Relaxed surfaces of CsTiW8V2N44Si22 (Pm)

Miller indices refer to the conventional cell with roughly a = 7.7 Å, b = 13.0 Å, c = 10.4 Å, beta = 93.0°. A slab's termination, or an adsorbate's site, needn't be the most stable one. Unless it was free, the lattice is the bulk crystal's, which may come from another functional.

A (010) slab (2 Cs, 88 N, 44 Si, 2 Ti, 4 V and 16 W atoms, net moment 0.3 μB), relaxed in r2SCAN:
156
Lattice="7.6585 0 0 1.0914 20.8376 0 0 0 29.3789" pbc="T T F"
Cs 8.198 10.445 8.462
N 3.287 0.636 11.229
N 0.547 1.576 11.229
N 5.471 2.533 11.231
N 2.732 3.475 11.225
N 7.649 4.419 11.229
N 4.919 5.367 11.219
N 2.182 6.312 11.226
N 7.11 7.264 11.214
N 4.378 8.208 11.213
N 1.636 9.164 11.202
N 6.576 10.107 11.2
N 3.829 11.053 11.208
N 1.091 11.986 11.202
N 6.02 12.945 11.216
N 3.278 13.89 11.216
N 8.195 14.833 11.223
N 5.466 15.782 11.22
N 2.729 16.726 11.233
N 7.654 17.676 11.226
N 4.924 18.623 11.231
N 2.187 19.576 11.231
N 7.114 20.524 11.229
Si 1.644 0.317 11.741
Si 6.564 1.267 11.741
Si 3.833 2.216 11.735
Si 1.09 3.154 11.719
Si 3.285 5.044 11.741
Si 0.539 5.987 11.742
Si 5.47 6.93 11.741
Si 2.735 7.883 11.722
Si 4.923 9.785 11.723
Si 4.378 12.641 11.74
Si 1.638 13.585 11.723
Si 3.832 15.472 11.743
Si 1.085 16.416 11.739
Si 6.017 17.358 11.739
Si 3.278 18.312 11.72
Si 8.203 19.257 11.739
Si 5.474 20.208 11.719
Si 6.01 4.107 11.764
Si 7.654 8.827 11.77
Si 2.196 10.738 11.772
Si 7.105 11.694 11.773
Si 6.555 14.534 11.766
N 2.728 7.898 13.447
N 4.938 9.788 13.444
N 1.635 13.569 13.447
N 1.665 0.326 13.47
N 6.552 1.292 13.47
N 3.838 2.239 13.467
N 1.09 3.16 13.453
N 5.996 4.137 13.491
N 3.299 5.051 13.471
N 0.527 5.987 13.466
N 5.469 6.919 13.468
N 7.653 8.823 13.467
N 2.206 10.743 13.471
N 7.106 11.7 13.471
N 4.386 12.651 13.463
N 6.54 14.544 13.489
N 3.848 15.457 13.471
N 1.074 16.394 13.466
N 6.013 17.329 13.471
N 3.273 18.308 13.453
N 8.196 19.23 13.466
N 5.484 20.205 13.452
W 4.921 0.975 14.689
W 2.214 1.902 14.689
W 7.075 2.881 14.689
V 4.382 3.78 14.689
W 1.648 4.735 14.689
V 6.584 5.675 14.689
W 3.821 6.631 14.689
W 1.078 7.553 14.689
W 6.016 8.491 14.689
W 3.301 9.48 14.689
Ti 8.197 10.412 14.689
W 5.468 11.387 14.689
W 2.758 12.322 14.689
W 7.624 13.296 14.689
V 4.929 14.192 14.689
W 2.195 15.147 14.689
V 7.131 16.087 14.689
W 4.366 17.047 14.689
W 1.62 17.966 14.689
W 6.561 18.902 14.689
W 3.848 19.9 14.689
Ti 8.744 20.829 14.689
N 1.665 0.326 15.909
N 6.552 1.292 15.909
N 3.838 2.239 15.912
N 1.09 3.16 15.926
N 5.996 4.137 15.888
N 3.299 5.051 15.908
N 0.527 5.987 15.913
N 5.469 6.919 15.911
N 2.728 7.898 15.932
N 7.653 8.823 15.911
N 4.938 9.788 15.935
N 2.206 10.743 15.908
N 7.106 11.7 15.908
N 4.386 12.651 15.916
N 1.635 13.569 15.932
N 6.54 14.544 15.89
N 3.848 15.457 15.908
N 1.074 16.394 15.912
N 6.013 17.329 15.908
N 3.273 18.308 15.925
N 8.196 19.23 15.913
N 5.484 20.205 15.926
Si 1.644 0.317 17.638
Si 6.564 1.267 17.638
Si 3.833 2.216 17.644
Si 6.01 4.107 17.615
Si 3.285 5.044 17.638
Si 0.539 5.987 17.637
Si 5.47 6.93 17.637
Si 7.654 8.827 17.609
Si 2.196 10.738 17.607
Si 7.105 11.694 17.605
Si 4.378 12.641 17.638
Si 6.555 14.534 17.613
Si 3.832 15.472 17.636
Si 1.085 16.416 17.639
Si 6.017 17.358 17.64
Si 8.203 19.257 17.64
Si 1.09 3.154 17.66
Si 2.735 7.883 17.657
Si 4.923 9.785 17.656
Si 1.638 13.585 17.656
Si 3.278 18.312 17.659
Si 5.474 20.208 17.66
N 3.287 0.636 18.149
N 0.547 1.576 18.15
N 5.471 2.533 18.148
N 2.729 16.726 18.146
N 4.924 18.623 18.148
N 2.187 19.576 18.148
N 7.114 20.524 18.15
N 2.732 3.475 18.153
N 7.649 4.419 18.15
N 4.919 5.367 18.159
N 2.182 6.312 18.153
N 7.11 7.264 18.165
N 4.378 8.208 18.165
N 1.636 9.164 18.176
N 6.576 10.107 18.179
N 3.829 11.053 18.171
N 1.091 11.986 18.177
N 6.02 12.945 18.162
N 3.278 13.89 18.163
N 8.195 14.833 18.156
N 5.466 15.782 18.159
N 7.654 17.676 18.153
Cs 8.198 10.445 20.917

A (010) slab (2 Cs, 88 N, 44 Si, 2 Ti, 4 V and 16 W atoms), relaxed in r2SCAN with the first 88 atoms held:
156
Lattice="7.6585 0 0 1.0914 20.8376 0 0 0 26.3583" pbc="T T F"
W 4.923 0.971 11.669
W 2.217 1.904 11.669
W 7.074 2.881 11.669
V 4.381 3.774 11.669
W 1.649 4.729 11.669
V 6.587 5.672 11.669
W 3.819 6.631 11.669
W 1.075 7.548 11.669
W 6.016 8.488 11.669
W 3.302 9.481 11.669
Ti 8.195 10.408 11.669
W 5.469 11.39 11.669
W 2.763 12.323 11.669
W 7.62 13.3 11.669
V 4.926 14.193 11.669
W 2.195 15.148 11.669
V 7.133 16.091 11.669
W 4.364 17.05 11.669
W 1.621 17.967 11.669
W 6.562 18.906 11.669
W 3.848 19.9 11.669
Ti 8.741 20.827 11.669
N 1.664 0.326 12.885
N 6.56 1.286 12.886
N 3.841 2.235 12.894
N 1.088 3.152 12.908
N 5.994 4.131 12.868
N 3.301 5.045 12.887
N 0.528 5.98 12.892
N 5.467 6.915 12.888
N 2.726 7.896 12.909
N 7.653 8.817 12.89
N 4.94 9.788 12.91
N 2.21 10.745 12.885
N 7.105 11.705 12.886
N 4.386 12.654 12.894
N 1.634 13.571 12.908
N 6.54 14.55 12.868
N 3.847 15.463 12.887
N 1.073 16.399 12.892
N 6.013 17.334 12.888
N 3.272 18.314 12.909
N 8.198 19.236 12.89
N 5.485 20.207 12.91
Si 1.649 0.319 14.598
Si 6.562 1.272 14.597
Si 3.833 2.22 14.621
Si 1.092 3.161 14.637
Si 6.009 4.112 14.594
Si 3.286 5.049 14.618
Si 0.54 5.991 14.619
Si 5.47 6.934 14.619
Si 2.734 7.887 14.639
Si 7.656 8.831 14.601
Si 4.926 9.787 14.637
Si 2.194 10.737 14.598
Si 7.107 11.691 14.597
Si 4.379 12.639 14.621
Si 1.637 13.58 14.637
Si 6.555 14.53 14.594
Si 3.831 15.468 14.618
Si 1.085 16.41 14.619
Si 6.016 17.352 14.619
Si 3.28 18.306 14.639
Si 8.202 19.25 14.601
Si 5.471 20.205 14.637
N 3.285 0.634 15.139
N 0.546 1.57 15.147
N 5.474 2.528 15.133
N 2.732 3.472 15.135
N 7.649 4.415 15.13
N 4.92 5.365 15.136
N 2.183 6.31 15.127
N 7.11 7.262 15.137
N 4.378 8.207 15.134
N 1.637 9.162 15.146
N 6.574 10.106 15.148
N 3.83 11.053 15.139
N 1.092 11.989 15.147
N 6.02 12.947 15.133
N 3.278 13.891 15.135
N 8.195 14.834 15.13
N 5.466 15.784 15.136
N 2.729 16.729 15.127
N 7.655 17.68 15.137
N 4.924 18.626 15.134
N 2.183 19.581 15.146
N 7.12 20.525 15.148
N 3.286 0.635 8.216
N 0.548 1.576 8.215
N 5.472 2.531 8.219
N 2.733 3.474 8.215
N 7.649 4.417 8.219
N 4.92 5.366 8.211
N 2.183 6.309 8.223
N 7.109 7.259 8.215
N 4.378 8.205 8.218
N 1.641 9.157 8.217
N 6.568 10.105 8.216
N 3.832 11.054 8.216
N 1.094 11.994 8.215
N 6.017 12.95 8.219
N 3.278 13.892 8.214
N 8.195 14.836 8.219
N 5.465 15.784 8.211
N 2.729 16.728 8.223
N 7.654 17.677 8.215
N 4.923 18.624 8.218
N 2.187 19.576 8.217
N 7.114 20.523 8.216
Si 1.643 0.318 8.718
Si 6.565 1.267 8.718
Si 3.833 2.217 8.711
Si 1.09 3.157 8.695
Si 6.009 4.11 8.739
Si 3.285 5.048 8.717
Si 0.539 5.993 8.715
Si 5.471 6.936 8.715
Si 2.732 7.891 8.694
Si 7.657 8.837 8.716
Si 4.928 9.788 8.694
Si 2.189 10.736 8.718
Si 7.111 11.686 8.718
Si 4.379 12.636 8.712
Si 1.636 13.575 8.695
Si 6.555 14.528 8.74
Si 3.831 15.467 8.717
Si 1.084 16.411 8.715
Si 6.016 17.355 8.715
Si 3.278 18.31 8.694
Si 8.203 19.256 8.715
Si 5.473 20.207 8.694
N 3.84 2.236 10.45
N 1.088 3.156 10.435
N 2.728 7.892 10.435
N 7.651 8.812 10.449
N 4.936 9.787 10.434
N 4.386 12.655 10.45
N 1.634 13.575 10.435
N 3.273 18.311 10.435
N 8.197 19.231 10.449
N 5.481 20.206 10.434
N 1.668 0.326 10.454
N 6.557 1.288 10.452
N 5.994 4.132 10.475
N 3.302 5.044 10.454
N 0.529 5.98 10.45
N 5.467 6.914 10.455
N 2.214 10.745 10.454
N 7.103 11.707 10.452
N 6.539 14.551 10.475
N 3.847 15.463 10.454
N 1.075 16.399 10.45
N 6.012 17.333 10.455
Cs 7.626 0.01 17.829
Cs 8.171 10.429 17.829
